Relaxed structures: Tl(0001) on Ta-ended TaN(10−11) (tungsten carbide structure)

The metal film is strained to fit the substrate, and the learned potential PET-MAD placed it. DFT then relaxed the substrate's upper half and the film's two nearest planes, with the rest of the film rigid.

The strained film alone (36 Tl atoms), relaxed in r2SCAN+rVV10:
36
Lattice="-2.0894 -5.4745 0 15.3886 -2.7372 0 0 0 30.031" pbc="T T F"
Tl 12.654 -7.28 16.094
Tl 9.476 -6.107 16.145
Tl 0.429 -5.758 16.135
Tl 6.291 -4.866 16.127
Tl 12.062 -3.916 16.135
Tl 3.089 -3.672 16.129
Tl 8.898 -2.739 16.103
Tl -0.115 -2.413 16.133
Tl 5.691 -1.524 16.114
Tl 5.678 -6.626 18.905
Tl 11.533 -5.711 18.943
Tl 2.5 -5.4 18.943
Tl 8.332 -4.508 18.941
Tl -0.686 -4.204 18.948
Tl 14.155 -3.575 18.91
Tl 5.152 -3.275 18.927
Tl 10.949 -2.362 18.944
Tl 1.944 -2.063 18.941
Tl 7.452 -6.711 21.697
Tl 13.278 -5.798 21.697
Tl 4.264 -5.494 21.697
Tl 10.09 -4.582 21.697
Tl 1.077 -4.278 21.697
Tl 6.903 -3.365 21.697
Tl 12.729 -2.453 21.697
Tl 3.715 -2.149 21.697
Tl 0.528 -0.932 21.697
Tl 12.581 -7.623 24.455
Tl 9.394 -6.407 24.455
Tl 6.206 -5.19 24.455
Tl 12.032 -4.278 24.455
Tl 3.019 -3.974 24.455
Tl 8.845 -3.061 24.455
Tl -0.169 -2.757 24.455
Tl 5.657 -1.845 24.455
Tl 2.47 -0.628 24.455

The substrate's slab alone (40 N and 40 Ta atoms), relaxed in r2SCAN+rVV10:
80
Lattice="-2.0894 -5.4745 0 15.3886 -2.7372 0 0 0 30.031" pbc="T T F"
N 2.979 -5.844 5.5
N 7.087 -5.844 5.5
N 11.195 -5.844 5.5
N -0.085 -3.107 5.5
N 4.023 -3.107 5.5
N 8.132 -3.107 5.5
N 12.24 -3.107 5.5
N 0.96 -0.37 5.5
Ta 5.215 -6.698 5.764
Ta 9.324 -6.698 5.764
Ta 13.432 -6.698 5.764
Ta 2.152 -3.961 5.764
Ta 6.26 -3.96 5.764
Ta 10.368 -3.961 5.764
Ta 14.477 -3.961 5.764
Ta 3.196 -1.223 5.764
N 12.356 -7.854 7.324
N 1.076 -5.117 7.324
N 5.184 -5.117 7.324
N 9.293 -5.117 7.324
N 13.401 -5.117 7.324
N 2.121 -2.38 7.324
N 6.229 -2.38 7.324
N 10.338 -2.38 7.324
Ta 3.124 -5.898 7.636
Ta 7.232 -5.898 7.636
Ta 11.341 -5.898 7.636
Ta 0.06 -3.16 7.636
Ta 4.169 -3.16 7.636
Ta 8.277 -3.16 7.636
Ta 12.385 -3.16 7.636
Ta 1.105 -0.423 7.636
N 10.341 -7.083 9.235
N -0.939 -4.346 9.235
N 3.169 -4.346 9.235
N 7.278 -4.346 9.235
N 11.386 -4.346 9.235
N 0.106 -1.608 9.235
N 4.214 -1.608 9.235
N 8.322 -1.608 9.235
Ta 12.395 -7.867 9.552
Ta 1.115 -5.13 9.552
Ta 5.223 -5.13 9.552
Ta 9.332 -5.13 9.552
Ta 13.44 -5.13 9.552
Ta 2.16 -2.392 9.552
Ta 6.268 -2.392 9.552
Ta 10.376 -2.392 9.552
N 4.23 -6.318 11.167
N 8.338 -6.318 11.167
N 12.446 -6.318 11.167
N 1.166 -3.58 11.167
N 5.274 -3.58 11.167
N 9.383 -3.58 11.167
N 13.491 -3.58 11.167
N 2.211 -0.843 11.167
Ta 10.382 -7.097 11.458
Ta -0.899 -4.36 11.458
Ta 3.21 -4.36 11.458
Ta 7.318 -4.36 11.458
Ta 11.426 -4.36 11.458
Ta 0.146 -1.623 11.458
Ta 4.254 -1.623 11.458
Ta 8.363 -1.623 11.458
N 2.251 -5.562 12.994
N 6.359 -5.562 12.994
N 10.467 -5.562 12.994
N -0.813 -2.825 12.994
N 3.295 -2.825 12.994
N 7.404 -2.825 12.994
N 11.512 -2.825 12.994
N 0.232 -0.087 12.994
Ta 4.25 -6.325 13.332
Ta 8.358 -6.325 13.332
Ta 12.466 -6.325 13.332
Ta 1.186 -3.588 13.332
Ta 5.294 -3.588 13.332
Ta 9.403 -3.588 13.332
Ta 13.511 -3.588 13.332
Ta 2.231 -0.85 13.332

The strained film alone (36 Tl atoms), relaxed in r2SCAN+rVV10:
36
Lattice="-2.0894 -5.4745 0 15.3886 -2.7372 0 0 0 30.031" pbc="T T F"
Tl 12.935 -6.512 15.535
Tl 3.921 -6.208 15.535
Tl 9.747 -5.295 15.535
Tl 0.734 -4.991 15.535
Tl 6.56 -4.079 15.535
Tl 12.386 -3.166 15.535
Tl 3.372 -2.862 15.535
Tl 9.198 -1.95 15.535
Tl 0.185 -1.646 15.535
Tl 9.022 -7.294 18.371
Tl 5.834 -6.078 18.371
Tl 11.66 -5.165 18.371
Tl 2.647 -4.861 18.371
Tl 8.473 -3.949 18.371
Tl -0.541 -3.645 18.371
Tl 14.299 -3.036 18.371
Tl 5.285 -2.732 18.371
Tl 2.098 -1.516 18.371
Tl 12.936 -6.548 21.123
Tl 3.922 -6.244 21.123
Tl 9.748 -5.332 21.123
Tl 0.734 -5.027 21.123
Tl 6.56 -4.115 21.123
Tl 12.386 -3.203 21.123
Tl 3.373 -2.898 21.123
Tl 9.199 -1.986 21.123
Tl 0.185 -1.682 21.123
Tl 9.052 -7.156 23.882
Tl 5.864 -5.94 23.882
Tl 11.69 -5.027 23.882
Tl 2.676 -4.723 23.882
Tl 8.502 -3.811 23.882
Tl -0.511 -3.507 23.882
Tl 14.328 -2.898 23.882
Tl 5.315 -2.594 23.882
Tl 2.127 -1.378 23.882
